Relaxed structures: P6/mmm TaB2(0001) on Pc Ag2ZnSiS4(010)

12 cells of TaB2(0001) on 2 of Ag2ZnSiS4(010), with [11-20] along [100]; the film is strained by +3.9% and −1.9% in the plane and −0.6% along its normal. The learned potential PET-MAD placed the film on the substrate, for up to three pairs of terminations. DFT then relaxed up to 6 Å on each side of the interface, with the rest of the substrate held and the rest of the film rigid, and the same atoms of each slab alone.

The interface (24 Ag, 96 B, 48 S, 12 Si, 48 Ta and 12 Zn atoms), relaxed in r2SCAN+rVV10:
240
Lattice="6.4021 0 0 -0.1298 15.7153 0 0 0 44.8" pbc="T T F"
S 3.693 6.219 6.886
S 3.628 14.077 6.886
S 4.041 1.838 7.21
S 3.976 9.695 7.21
S 1.083 0.064 7.813
Ag 5.93 5.83 7.765
S 1.018 7.921 7.813
Ag 5.865 13.687 7.765
Si 3.239 0.031 8.025
Zn 6.156 1.883 7.95
Si 3.174 7.889 8.025
Zn 6.091 9.741 7.95
Ag 3.35 4.118 8.239
Ag 3.285 11.976 8.239
S 0.747 3.829 8.583
S 0.682 11.687 8.583
S 3.788 7.838 10.112
S 3.723 15.696 10.112
Ag -0.065 7.834 10.166
Ag -0.13 15.692 10.166
Si 0.008 3.986 10.589
Si -0.057 11.844 10.589
S 4.279 4.074 10.658
S 4.214 11.932 10.658
Ag 3.086 1.981 11.423
S 0.851 5.757 11.414
Zn 3.191 5.993 11.364
Ag 3.022 9.839 11.423
S 0.786 13.615 11.414
Zn 3.127 13.851 11.364
S 0.596 2.172 11.559
S 0.531 10.03 11.559
S 3.778 6.128 13.635
S 3.713 13.986 13.635
S 4.054 1.79 13.792
Zn 6.378 2.027 13.808
Ag 6.261 5.905 13.769
S 3.99 9.647 13.792
Zn 6.313 9.884 13.808
Ag 6.196 13.762 13.769
S 1.091 0.139 14.56
S 1.026 7.997 14.56
Si 3.217 0.037 14.66
Si 3.152 7.895 14.66
Ag 3.169 3.929 14.864
Ag 3.104 11.786 14.864
S 0.648 3.872 15.036
S 0.583 11.729 15.036
S 3.817 7.801 16.686
S 3.752 15.658 16.686
Ag 0 0 16.858
Ag -0.065 7.858 16.858
Si -0.017 3.966 17.062
Si -0.082 11.823 17.062
S 4.26 4.068 17.161
S 4.195 11.926 17.161
S 0.821 5.719 17.93
Zn 3.145 5.956 17.914
S 0.756 13.576 17.93
Zn 3.08 13.813 17.914
Ag 3.092 1.976 17.952
Ag 3.027 9.834 17.952
S 0.61 2.199 18.086
S 0.545 10.057 18.086
S 4.097 6.276 19.931
S 3.889 13.96 20.079
S 4.213 1.802 20.195
Ag 0.204 5.378 20.389
S 3.988 9.806 20.404
Zn -0.048 9.981 20.418
Zn 0.167 2.071 20.514
Ag 0.123 13.614 20.498
S 1.12 7.93 20.6
Ag 3.062 4.088 20.703
Si 3.217 7.914 20.988
Si 3.394 0.059 21.062
Ag 2.719 12.011 21.131
S 1.283 0.12 21.39
S 0.911 3.728 22.053
S 0.481 11.524 22.074
Ag 6.146 7.376 22.501
S 4.388 15.492 22.85
S 4.318 4.063 22.984
S 3.671 7.4 22.98
Si 6.15 4.12 24.088
Ag 4.79 1.889 24.284
Ag 4.717 9.157 24.329
Si 0.179 10.694 24.257
Ag 0.251 15.49 24.253
Zn 3.298 5.407 24.498
Zn 3.005 15.294 24.565
S 1.938 2.185 24.844
S 0.216 6.372 24.786
S 1.747 9.155 24.801
S 1.774 12.824 24.827
S 4.93 12.834 24.855
Ta 0.192 3.063 26.43
Ta 1.722 10.967 26.55
Ta 5.019 10.969 26.531
Ta 1.821 0.504 26.649
Ta 3.396 3.083 26.596
Ta 1.762 5.701 26.643
Ta 5.028 5.695 26.641
Ta 0.173 8.286 26.564
Ta 3.324 8.343 26.634
Ta 3.349 13.549 26.606
Ta 0.136 13.591 26.569
Ta 5.043 0.464 26.681
B 3.433 1.349 28.147
B 0.227 1.354 28.146
B 1.816 2.228 28.148
B 5.021 2.222 28.113
B 1.795 3.956 28.12
B 5.013 3.96 28.148
B 0.184 4.814 28.124
B 3.397 4.825 28.143
B 3.381 6.568 28.122
B 1.761 7.449 28.138
B 4.956 7.447 28.141
B 1.758 9.188 28.14
B 4.965 9.183 28.108
B 0.159 10.078 28.115
B 3.368 10.076 28.088
B 0.149 11.816 28.108
B 3.355 11.814 28.105
B 4.95 12.696 28.145
B 0.111 15.317 28.146
B 3.31 15.31 28.143
B 0.17 6.575 28.163
B 1.733 12.706 28.158
B 1.732 14.436 28.171
B 4.928 14.438 28.185
Ta 1.837 0.47 29.793
Ta 5.029 0.478 29.781
Ta 0.223 3.091 29.789
Ta 3.418 3.087 29.781
Ta 1.781 5.712 29.777
Ta 4.975 5.708 29.796
Ta 0.162 8.325 29.78
Ta 3.368 8.326 29.766
Ta 1.757 10.947 29.766
Ta 4.933 10.941 29.76
Ta 0.126 13.555 29.784
Ta 3.341 13.555 29.782
B 0.228 1.341 31.424
B 3.429 1.341 31.424
B 1.818 2.213 31.424
B 5.019 2.213 31.424
B 1.806 3.96 31.424
B 5.008 3.96 31.424
B 0.196 4.832 31.424
B 3.397 4.832 31.424
B 0.184 6.579 31.424
B 3.385 6.579 31.424
B 1.775 7.452 31.424
B 4.976 7.452 31.424
B 1.763 9.199 31.424
B 4.964 9.199 31.424
B 0.153 10.071 31.424
B 3.354 10.071 31.424
B 0.141 11.818 31.424
B 3.342 11.818 31.424
B 1.732 12.69 31.424
B 4.933 12.69 31.424
B 1.72 14.437 31.424
B 4.921 14.437 31.424
B 0.109 15.309 31.424
B 3.311 15.309 31.424
Ta 1.834 0.467 33.069
Ta 5.035 0.467 33.069
Ta 0.212 3.087 33.069
Ta 3.413 3.087 33.069
Ta 1.791 5.706 33.069
Ta 4.992 5.706 33.069
Ta 0.168 8.325 33.069
Ta 3.369 8.325 33.069
Ta 1.747 10.944 33.069
Ta 4.948 10.944 33.069
Ta 0.125 13.563 33.069
Ta 3.326 13.563 33.069
B 0.227 1.339 34.699
B 3.428 1.339 34.699
B 1.818 2.214 34.699
B 5.019 2.214 34.699
B 1.806 3.958 34.699
B 5.007 3.958 34.699
B 0.196 4.833 34.699
B 3.397 4.833 34.699
B 0.184 6.578 34.699
B 3.385 6.578 34.699
B 1.775 7.452 34.699
B 4.976 7.452 34.699
B 1.763 9.197 34.699
B 4.964 9.197 34.699
B 0.153 10.072 34.699
B 3.354 10.072 34.699
B 0.141 11.816 34.699
B 3.342 11.816 34.699
B 1.732 12.691 34.699
B 4.933 12.691 34.699
B 1.72 14.435 34.699
B 4.921 14.435 34.699
B 0.11 15.31 34.699
B 3.311 15.31 34.699
Ta 1.835 0.466 36.325
Ta 5.035 0.466 36.325
Ta 0.212 3.085 36.325
Ta 3.413 3.085 36.325
Ta 1.791 5.704 36.325
Ta 4.992 5.704 36.325
Ta 0.169 8.323 36.325
Ta 3.37 8.323 36.325
Ta 1.748 10.943 36.325
Ta 4.949 10.943 36.325
Ta 0.126 13.562 36.325
Ta 3.327 13.562 36.325
B 0.23 1.332 37.94
B 3.431 1.332 37.94
B 1.82 2.218 37.94
B 5.021 2.218 37.94
B 1.809 3.951 37.94
B 5.01 3.951 37.94
B 0.198 4.838 37.94
B 3.399 4.838 37.94
B 0.187 6.57 37.94
B 3.388 6.57 37.94
B 1.777 7.457 37.94
B 4.978 7.457 37.94
B 1.766 9.19 37.94
B 4.967 9.19 37.94
B 0.154 10.076 37.94
B 3.356 10.076 37.94
B 0.144 11.809 37.94
B 3.345 11.809 37.94
B 1.733 12.695 37.94
B 4.934 12.695 37.94
B 1.722 14.428 37.94
B 4.923 14.428 37.94
B 0.111 15.315 37.94
B 3.312 15.315 37.94

The strained slab of P6/mmm TaB2(0001) alone (96 B and 48 Ta atoms), relaxed in r2SCAN+rVV10:
144
Lattice="6.4021 0 0 -0.1298 15.7153 0 0 0 25.6" pbc="T T F"
Ta 1.831 0.473 7.183
Ta 5.032 0.473 7.183
Ta 0.209 3.093 7.183
Ta 3.41 3.093 7.183
Ta 1.787 5.712 7.183
Ta 4.989 5.712 7.183
Ta 0.165 8.331 7.183
Ta 3.366 8.331 7.183
Ta 1.744 10.95 7.183
Ta 4.945 10.95 7.183
Ta 0.122 13.57 7.183
Ta 3.323 13.57 7.183
B 0.225 1.342 8.668
B 3.426 1.342 8.668
B 1.815 2.224 8.668
B 5.016 2.224 8.668
B 1.804 3.962 8.668
B 5.005 3.962 8.668
B 0.193 4.843 8.668
B 3.393 4.843 8.668
B 0.181 6.581 8.668
B 3.382 6.581 8.668
B 1.771 7.462 8.668
B 4.972 7.462 8.668
B 1.76 9.2 8.668
B 4.961 9.2 8.668
B 0.149 10.081 8.668
B 3.35 10.081 8.668
B 0.138 11.819 8.668
B 3.339 11.819 8.668
B 1.728 12.7 8.668
B 4.929 12.7 8.668
B 1.717 14.439 8.668
B 4.918 14.439 8.668
B 0.106 15.32 8.668
B 3.307 15.32 8.668
Ta 1.831 0.473 10.323
Ta 5.032 0.473 10.323
Ta 0.209 3.093 10.323
Ta 3.41 3.093 10.323
Ta 1.787 5.712 10.323
Ta 4.989 5.712 10.323
Ta 0.165 8.331 10.323
Ta 3.366 8.331 10.323
Ta 1.744 10.95 10.323
Ta 4.945 10.95 10.323
Ta 0.122 13.57 10.323
Ta 3.323 13.57 10.323
B 0.224 1.347 11.97
B 3.425 1.347 11.97
B 1.815 2.219 11.971
B 5.016 2.219 11.971
B 1.803 3.966 11.97
B 5.004 3.966 11.97
B 0.193 4.838 11.971
B 3.394 4.838 11.971
B 0.181 6.585 11.97
B 3.382 6.585 11.97
B 1.772 7.458 11.971
B 4.973 7.458 11.971
B 1.76 9.204 11.97
B 4.961 9.204 11.97
B 0.15 10.077 11.971
B 3.351 10.077 11.971
B 0.138 11.824 11.97
B 3.339 11.824 11.97
B 1.728 12.696 11.971
B 4.929 12.696 11.971
B 1.717 14.443 11.97
B 4.918 14.443 11.97
B 0.106 15.315 11.971
B 3.307 15.315 11.971
Ta 1.831 0.473 13.616
Ta 5.032 0.473 13.616
Ta 0.209 3.093 13.616
Ta 3.409 3.093 13.616
Ta 1.787 5.712 13.616
Ta 4.988 5.712 13.616
Ta 0.165 8.331 13.616
Ta 3.366 8.331 13.616
Ta 1.744 10.95 13.616
Ta 4.945 10.95 13.616
Ta 0.122 13.569 13.616
Ta 3.323 13.569 13.616
B 0.224 1.345 15.245
B 3.425 1.345 15.245
B 1.815 2.22 15.245
B 5.016 2.22 15.245
B 1.803 3.964 15.245
B 5.004 3.964 15.245
B 0.193 4.839 15.245
B 3.394 4.839 15.245
B 0.181 6.584 15.245
B 3.382 6.584 15.245
B 1.772 7.458 15.245
B 4.973 7.458 15.245
B 1.76 9.203 15.245
B 4.961 9.203 15.245
B 0.15 10.077 15.245
B 3.351 10.077 15.245
B 0.138 11.822 15.245
B 3.339 11.822 15.245
B 1.728 12.697 15.245
B 4.93 12.697 15.245
B 1.717 14.441 15.245
B 4.918 14.441 15.245
B 0.106 15.316 15.245
B 3.307 15.316 15.245
Ta 1.831 0.472 16.872
Ta 5.032 0.472 16.872
Ta 0.209 3.091 16.872
Ta 3.41 3.091 16.872
Ta 1.788 5.71 16.872
Ta 4.989 5.71 16.872
Ta 0.166 8.329 16.872
Ta 3.367 8.329 16.872
Ta 1.745 10.948 16.872
Ta 4.946 10.948 16.872
Ta 0.123 13.568 16.872
Ta 3.324 13.568 16.872
B 0.227 1.338 18.487
B 3.428 1.338 18.487
B 1.817 2.224 18.486
B 5.018 2.224 18.486
B 1.806 3.957 18.487
B 5.007 3.957 18.487
B 0.195 4.844 18.486
B 3.396 4.844 18.486
B 0.184 6.576 18.487
B 3.385 6.576 18.487
B 1.774 7.463 18.486
B 4.974 7.463 18.486
B 1.762 9.195 18.487
B 4.964 9.195 18.487
B 0.151 10.082 18.486
B 3.352 10.082 18.486
B 0.14 11.815 18.487
B 3.341 11.815 18.487
B 1.73 12.701 18.486
B 4.931 12.701 18.486
B 1.719 14.434 18.487
B 4.92 14.434 18.487
B 0.108 15.321 18.486
B 3.309 15.321 18.486
